Relaxed structures from a DFT study of self-trapped holes (a peroxide at charge +2) in amorphous In-Zn oxide (In:Zn = 1:1)

They can include metastable forms and reference structures, such as a clean host or a free molecule. Learned potentials proposed many of the starting structures, and made any amorphous part.

A periodic cell (In36O90Zn36, charge +2), relaxed in r2SCAN:
162
Lattice="12.6765 0 0 0 12.6765 0 0 0 12.6765" pbc="T T T"
O 12.612 1.629 0.145
O 11.814 4.881 0.112
Zn 12.551 10.913 0.112
O 11.531 9.192 0.169
Zn 1.838 1.734 0.532
O 8.57 5.079 0.574
Zn 7.054 10.308 0.817
In 1.06 5.311 0.858
O 0.873 7.454 0.947
O 5.614 6.679 0.985
In 4.355 4.993 1.089
Zn 10.329 5.207 1.303
Zn 7.572 6.513 1.399
O 3.529 9.791 1.452
O 9.769 0.455 1.648
Zn 11.72 0.882 1.642
Zn 2.424 8.226 1.739
O 2.272 0.328 1.814
O 4.903 1.217 1.787
O 1.958 3.254 1.84
Zn 11.945 8.189 1.829
O 8.895 9.705 1.774
In 4.015 11.885 1.816
O 7.521 2.388 1.949
O 12.252 11.653 1.866
O 6.163 11.351 2.144
O 10.515 6.88 2.226
Zn 6.714 0.62 2.307
O 3.349 6.509 2.514
In 10.309 11.124 2.515
O 10.583 3.585 2.567
Zn 5.151 7.517 2.616
Zn 9.315 2.009 2.729
Zn 3.549 2.393 2.675
O 0.448 5.404 2.817
O 4.872 3.963 2.861
Zn 1.051 12.35 3.037
O 7.485 7.032 3.248
O 11.232 9.308 3.342
In 0.484 3.355 3.364
Zn 6.803 3.455 3.411
In 9.253 8.283 3.365
O 12.442 1.397 3.493
O 1.711 8.574 3.591
Zn 11.418 6.117 3.811
O 11.044 4.055 3.913
O 5.061 8.837 3.915
Zn 3.248 9.699 3.937
In 1.882 6.427 4.13
In 6.41 10.543 4.091
O 3.875 11.585 4.095
O 6.752 0.099 4.289
O 8.505 2.618 4.407
Zn 0.182 9.55 4.391
O 10.195 12.085 4.371
O 3.381 1.925 4.537
Zn 4.625 5.001 4.461
O 8.296 9.749 4.64
O 0.77 11.436 4.687
O 6.475 4.629 4.925
In 4.883 0.673 5.006
O 1.403 4.219 5.05
O 9.856 6.931 4.984
In 7.89 6.173 5.178
O 0.01 6.691 5.153
In 11.886 0.345 5.328
O 3.718 6.325 5.453
In 8.064 1.047 5.708
In 9.984 3.508 5.713
In 9.586 10.846 5.936
In 4.788 8.246 6.001
O 3 9.453 6.011
O 5.988 10.097 6.109
In 2.445 11.56 6.07
In 2.22 2.7 6.152
O 1.11 0.914 6.251
O 10.211 1.534 6.288
Zn 11.156 7.734 6.252
O 12.585 9.088 6.272
Zn 0.333 5.262 6.439
O 6.758 7.408 6.41
O 6.284 1.978 6.459
O 8.62 4.756 6.675
Zn 6.744 3.924 6.824
Zn 7.705 9.063 6.805
Zn 1.637 8.314 6.856
O 4.343 12.558 6.888
O 3.924 3.511 6.975
O 11.438 4.294 7.002
O 11.099 11.881 7.047
O 8.129 12.075 6.99
O 9.638 9.112 7.132
O 1.681 6.256 7.453
Zn 12.222 10.421 7.551
In 3.697 5.509 7.655
In 6.065 11.352 7.711
O 1.309 11.372 7.836
In 4.798 1.858 7.984
O 4.47 7.545 8.017
O 1.292 3.008 8.119
O 5.868 5.044 8.149
Zn 9.889 5.519 8.063
O 11.4 6.958 8.101
In 9.863 0.562 8.243
In 1.002 0.734 8.37
In 6.53 7.109 8.568
O 8.459 2.078 8.662
O 6.757 9.471 8.672
In 12.058 3.395 8.824
O 1.707 8.613 8.818
O 8.591 6.789 8.945
Zn 0.538 7.023 8.891
O 3.032 1.312 8.981
In 10.15 8.296 9.145
O 11.719 1.295 9.158
Zn 3.617 8.648 9.333
O 11.792 9.923 9.406
O 6.075 12.222 9.565
O 10.564 4.556 9.729
O 3.505 4.903 9.77
In 1.234 10.403 9.808
Zn 7.194 1.165 9.876
O 5.499 2.339 9.879
Zn 9.217 3.159 10.027
O 3.445 10.569 9.977
O 9.051 12.371 9.981
In 2.371 3.174 10.129
In 5.672 4.427 10.258
Zn 10.477 11.036 10.286
O 9.148 9.569 10.418
O 1.215 12.509 10.357
In 7.26 10.604 10.472
In 3.379 12.635 10.507
O 6.256 6.481 10.572
O 0.384 3.455 10.689
O 7.773 4.232 10.734
O 0.702 6.669 10.789
Zn 11.624 5.748 11.011
Zn 2.72 6.34 10.988
Zn 12.323 0.713 11.078
In 8.417 6.21 11.089
O 10.322 7.178 11.122
O 3.756 7.953 11.207
O 3.078 1.904 11.704
O 11.177 12.013 11.81
O 7.188 1.299 11.935
O 9.775 2.407 11.86
Zn 0.385 8.252 11.886
O 1.364 9.98 11.888
Zn 5.753 7.729 11.951
O 5.913 9.682 11.973
In 3.739 9.947 12.028
Zn 11.614 3.106 12.057
In 9.222 0.321 12.159
O 8.266 11.15 12.291
O 4.301 12.134 12.306
In 5.106 1.625 12.35
O 5.55 3.747 12.447
In 9.53 8.97 12.425
O 2.761 5.087 12.457
O 7.9 7.709 12.551
In 7.756 3.258 12.658

A periodic cell (In36O90Zn36, charge +2), relaxed in HSE06:
162
Lattice="12.6765 0 0 0 12.6765 0 0 0 12.6765" pbc="T T T"
O 12.612 1.629 0.148
O 11.817 4.888 0.118
O 11.503 9.188 0.145
Zn 12.535 10.907 0.105
Zn 1.843 1.714 0.556
O 8.55 5.066 0.599
Zn 7.05 10.346 0.804
In 1.048 5.337 0.872
O 0.846 7.464 0.947
O 5.604 6.701 0.988
In 4.365 5.012 1.076
Zn 10.317 5.202 1.308
Zn 7.559 6.522 1.409
O 3.564 9.766 1.417
O 9.762 0.45 1.646
Zn 11.715 0.863 1.633
O 2.239 0.223 1.746
Zn 2.377 8.268 1.733
O 4.877 1.212 1.774
Zn 11.907 8.195 1.806
O 8.908 9.707 1.764
In 4.009 11.872 1.802
O 1.975 3.215 1.869
O 12.229 11.635 1.866
O 7.51 2.389 1.956
O 10.527 6.864 2.245
O 6.151 11.346 2.161
Zn 6.682 0.63 2.324
O 3.319 6.528 2.498
In 10.302 11.12 2.518
O 10.566 3.59 2.6
Zn 5.044 7.589 2.559
Zn 9.304 2.006 2.732
Zn 3.595 2.438 2.701
O 4.892 4.009 2.845
O 0.472 5.381 2.827
Zn 1.037 12.333 3.03
O 7.553 7.024 3.26
O 11.23 9.305 3.336
In 0.503 3.34 3.371
Zn 6.822 3.475 3.418
In 9.273 8.285 3.369
O 12.45 1.392 3.496
O 1.722 8.593 3.597
Zn 11.428 6.107 3.829
O 11.044 4.034 3.907
O 5.071 8.848 3.92
Zn 3.256 9.709 3.977
In 1.887 6.445 4.117
In 6.438 10.534 4.092
O 3.832 11.602 4.092
O 6.732 0.101 4.304
O 8.503 2.61 4.423
Zn 0.174 9.554 4.393
O 10.225 12.063 4.369
Zn 4.652 5.032 4.46
O 3.426 1.947 4.556
O 8.315 9.764 4.626
O 0.772 11.437 4.697
O 6.492 4.651 4.928
In 4.863 0.633 5.015
O 9.872 6.944 4.998
O 1.401 4.184 5.057
O 0.043 6.687 5.149
In 7.913 6.186 5.183
In 11.892 0.337 5.325
O 3.71 6.341 5.44
In 8.037 1.065 5.724
In 9.998 3.498 5.716
In 9.578 10.864 5.934
In 4.802 8.245 6.002
O 3.018 9.46 6.029
O 5.995 10.101 6.101
In 2.426 11.554 6.085
In 2.228 2.687 6.155
O 1.125 0.904 6.253
O 10.207 1.527 6.276
Zn 11.164 7.742 6.262
O 12.591 9.089 6.275
Zn 0.353 5.251 6.43
O 6.766 7.409 6.41
O 6.277 1.985 6.484
O 8.641 4.756 6.658
Zn 6.754 3.934 6.822
Zn 7.71 9.062 6.828
Zn 1.642 8.316 6.855
O 4.343 12.547 6.894
O 3.9 3.508 7.012
O 11.452 4.281 7.002
O 11.093 11.888 7.04
O 8.124 12.083 6.967
O 9.639 9.142 7.139
O 1.689 6.244 7.469
Zn 12.207 10.422 7.555
In 3.693 5.505 7.67
In 6.078 11.349 7.699
O 1.299 11.375 7.841
In 4.786 1.855 7.989
O 4.474 7.537 8.006
O 1.294 2.979 8.121
Zn 9.897 5.515 8.067
O 11.388 6.97 8.109
In 9.876 0.575 8.236
O 5.86 5.044 8.15
In 1.007 0.732 8.367
In 6.526 7.094 8.56
O 8.485 2.081 8.671
O 6.754 9.466 8.665
In 12.069 3.386 8.819
O 1.706 8.62 8.814
O 8.582 6.791 8.939
Zn 0.535 7.032 8.887
O 3.037 1.294 8.998
O 11.73 1.297 9.139
In 10.134 8.296 9.145
Zn 3.611 8.648 9.325
O 11.792 9.915 9.408
O 6.131 12.202 9.54
O 10.583 4.542 9.721
O 3.505 4.881 9.785
In 1.229 10.399 9.805
Zn 7.203 1.164 9.869
O 5.511 2.342 9.86
O 3.432 10.582 9.987
O 9.087 12.386 9.971
In 2.371 3.155 10.119
Zn 9.224 3.161 10.051
In 5.68 4.417 10.252
Zn 10.481 11.033 10.292
O 1.199 12.502 10.348
O 9.145 9.568 10.418
In 7.263 10.599 10.459
In 3.326 12.637 10.544
O 6.255 6.471 10.558
O 0.393 3.428 10.675
O 7.775 4.24 10.749
O 0.693 6.669 10.783
Zn 11.613 5.75 11.012
Zn 2.713 6.33 10.996
Zn 12.319 0.722 11.073
In 8.404 6.214 11.082
O 10.299 7.168 11.109
O 3.758 7.952 11.192
O 3.082 1.903 11.706
O 11.175 12.024 11.809
O 7.183 1.316 11.937
O 9.776 2.405 11.874
Zn 5.759 7.727 11.936
Zn 0.371 8.255 11.878
O 1.352 9.976 11.875
O 5.926 9.683 11.954
In 3.76 9.942 12.005
Zn 11.628 3.112 12.067
In 9.226 0.325 12.151
In 5.104 1.628 12.346
O 8.26 11.167 12.269
O 4.312 12.134 12.294
O 5.54 3.747 12.44
In 9.509 8.969 12.418
O 2.748 5.112 12.497
O 7.902 7.695 12.542
In 7.747 3.26 12.664

A periodic cell (In36O90Zn36, charge +1, net moment 1 μB), relaxed in HSE06:
162
Lattice="12.6765 0 0 0 12.6765 0 0 0 12.6765" pbc="T T T"
O 12.629 1.498 0.102
O 11.91 4.939 0.095
O 11.519 9.174 0.147
Zn 12.507 10.928 0.083
Zn 1.791 1.797 0.519
O 8.635 5.009 0.592
Zn 7.043 10.321 0.794
In 1.109 5.307 0.932
O 0.904 7.459 0.907
O 5.68 6.615 1.003
In 4.397 4.966 1.145
Zn 10.406 5.014 1.379
Zn 7.646 6.455 1.379
O 3.449 9.862 1.432
O 9.673 0.365 1.616
Zn 11.627 0.976 1.674
Zn 2.448 8.212 1.747
O 8.906 9.7 1.724
O 4.942 1.197 1.821
Zn 11.908 8.079 1.763
O 12.255 11.704 1.833
In 4.012 11.908 1.814
O 2.355 0.498 1.924
O 7.532 2.408 1.933
O 10.956 3.099 1.86
O 1.75 3.309 1.877
O 6.16 11.328 2.149
O 10.437 6.813 2.196
Zn 6.781 0.605 2.297
O 3.392 6.527 2.465
In 10.33 11.125 2.467
Zn 9.406 2.186 2.61
Zn 3.381 2.336 2.677
Zn 5.27 7.368 2.722
O 4.779 3.899 2.926
O 0.424 5.588 2.875
Zn 1.01 12.442 3.014
O 7.471 7.008 3.24
In 0.083 3.447 3.286
In 9.229 8.304 3.314
O 11.241 9.269 3.265
Zn 6.773 3.448 3.393
O 12.456 1.359 3.579
O 1.763 8.509 3.62
Zn 11.303 6.147 3.846
O 5.082 8.808 3.913
Zn 3.279 9.673 3.92
In 2.015 6.351 4.097
In 6.4 10.53 4.083
O 3.885 11.573 4.084
O 6.752 0.097 4.278
O 11.15 4.306 4.302
Zn 0.201 9.535 4.296
O 10.234 12.016 4.346
O 8.578 2.638 4.353
O 3.424 1.958 4.573
O 8.282 9.754 4.602
O 0.811 11.395 4.646
Zn 4.546 4.557 4.814
O 6.503 4.592 4.941
In 4.883 0.647 4.955
O 1.356 4.255 4.978
O 9.801 7.041 4.978
In 7.883 6.156 5.17
O 0.043 6.752 5.151
In 11.879 0.303 5.321
O 3.755 6.276 5.442
In 8.072 1.095 5.638
In 10.051 3.511 5.757
In 9.526 10.876 5.906
In 4.802 8.213 5.984
O 3.035 9.451 6.002
In 2.451 11.548 6.034
In 2.118 2.711 6.063
O 5.986 10.098 6.103
O 1.131 0.877 6.231
O 12.584 8.971 6.186
O 10.195 1.509 6.274
Zn 10.974 7.833 6.311
O 6.297 2.009 6.426
Zn 0.296 5.193 6.416
O 6.766 7.397 6.412
O 3.9 3.608 6.747
O 8.664 4.781 6.672
Zn 1.686 8.307 6.833
Zn 7.673 9.067 6.83
O 4.352 12.577 6.845
Zn 6.853 3.924 6.871
O 8.1 12.118 6.926
O 11.087 11.837 7.008
O 9.606 9.164 7.144
O 11.453 4.288 7.176
O 1.653 6.256 7.415
Zn 12.229 10.37 7.482
In 3.664 5.532 7.659
In 6.073 11.385 7.676
O 1.293 11.347 7.78
In 4.752 1.944 7.866
O 4.469 7.539 8.008
O 1.318 2.991 8.076
O 5.846 5.031 8.134
Zn 9.935 5.49 8.112
O 11.368 7.004 8.083
In 9.86 0.58 8.212
In 1.032 0.731 8.332
In 6.522 7.073 8.559
O 8.476 2.098 8.659
O 6.744 9.481 8.657
O 1.715 8.631 8.782
In 12.105 3.373 8.927
O 8.581 6.78 8.943
Zn 0.522 7.051 8.852
O 3.071 1.321 8.954
O 11.738 1.271 9.09
In 10.127 8.286 9.171
Zn 3.614 8.644 9.342
O 11.796 9.9 9.342
O 6.082 12.205 9.539
O 5.508 2.391 9.725
O 3.495 4.879 9.75
Zn 7.158 1.188 9.836
O 10.586 4.554 9.797
In 1.233 10.418 9.771
O 9.056 12.358 9.916
Zn 9.243 3.148 10.049
O 3.443 10.577 9.979
In 2.4 3.137 10.128
Zn 10.477 11.029 10.216
In 5.677 4.417 10.254
O 1.247 12.517 10.288
O 9.138 9.569 10.414
In 7.237 10.594 10.447
In 3.398 12.643 10.49
O 6.247 6.467 10.558
O 0.446 3.301 10.729
O 7.773 4.234 10.734
O 0.711 6.682 10.735
Zn 12.334 0.741 11.018
Zn 11.639 5.755 11.044
Zn 2.708 6.312 11.024
In 8.428 6.19 11.076
O 10.312 7.18 11.096
O 3.741 7.949 11.212
O 3.117 1.894 11.713
O 11.175 12.001 11.725
O 9.745 2.348 11.828
O 1.337 10.003 11.836
O 7.141 1.306 11.895
Zn 0.411 8.26 11.866
Zn 5.754 7.693 11.976
O 5.898 9.654 11.964
In 3.73 9.948 12.021
In 9.227 0.286 12.128
O 8.216 11.16 12.236
O 4.273 12.13 12.305
In 5.106 1.615 12.425
Zn 11.538 3.061 12.408
O 5.552 3.726 12.442
In 9.527 8.947 12.399
O 2.806 5.092 12.514
O 7.921 7.668 12.527
In 7.768 3.232 12.636
